Relaxed point defects in LaAsSrS (R3m)

Each is one defect in a periodic cell, named by the atoms that it adds and removes. Nearby atoms may have rearranged, and its site needn't be the most stable one. Unless it was free, the lattice is the bulk crystal's, which may come from another functional.

One S vacancy (As16La16S15Sr16, net moment 1 μB), relaxed in r2SCAN+rVV10:
63
Lattice="8.6765 -5.0094 -7.037 0 10.0188 -7.037 8.6765 5.0094 7.037" pbc="T T T"
La 8.676 5.009 -14.001
Sr 8.676 -0.013 -10.508
Sr 4.327 7.52 -10.508
Sr 13.026 7.52 -10.508
S 8.676 -2.51 -8.688
S 6.514 1.251 -8.698
S 10.839 1.251 -8.698
S 4.34 5.016 -8.698
S 13.013 5.016 -8.698
S 2.165 8.769 -8.688
S 6.503 8.762 -8.698
S 10.85 8.762 -8.698
S 15.188 8.769 -8.688
La 6.491 -1.268 -6.978
La 10.862 -1.268 -6.978
La 4.33 2.5 -6.98
La 13.023 2.5 -6.98
La 2.148 6.255 -6.978
La 15.205 6.255 -6.978
La 4.333 10.041 -6.978
La 8.676 10.029 -6.98
La 13.02 10.041 -6.978
La 8.676 2.409 -6.932
La 6.424 6.31 -6.932
La 10.929 6.31 -6.932
As 6.523 3.766 -5.381
As 10.83 3.766 -5.381
As 8.676 7.496 -5.381
As 8.676 -0.002 -5.333
As 4.336 7.515 -5.333
As 13.017 7.515 -5.333
Sr 8.676 -2.434 -3.499
Sr 2.163 1.249 -3.477
Sr 15.19 1.249 -3.477
Sr 6.494 1.261 -3.473
Sr 10.859 1.261 -3.473
Sr 4.34 4.994 -3.473
Sr 8.676 5.009 -3.491
Sr 13.013 4.994 -3.473
Sr 2.23 8.731 -3.499
Sr 15.123 8.731 -3.499
Sr 6.522 8.773 -3.473
Sr 10.831 8.773 -3.473
Sr 8.676 12.531 -3.477
S 4.335 2.503 -1.665
S 8.676 2.506 -1.675
S 13.018 2.503 -1.665
S 6.509 6.261 -1.675
S 10.844 6.261 -1.675
S 8.676 10.022 -1.665
La 6.514 3.761 0.063
La 10.839 3.761 0.063
La 8.676 7.506 0.063
As 2.162 1.248 1.734
As 15.191 1.248 1.734
As 6.506 1.25 1.695
As 10.847 1.25 1.695
As 4.336 5.009 1.695
As 8.676 5.009 1.697
As 13.017 5.009 1.695
As 6.506 8.768 1.695
As 10.847 8.768 1.695
As 8.676 12.532 1.734
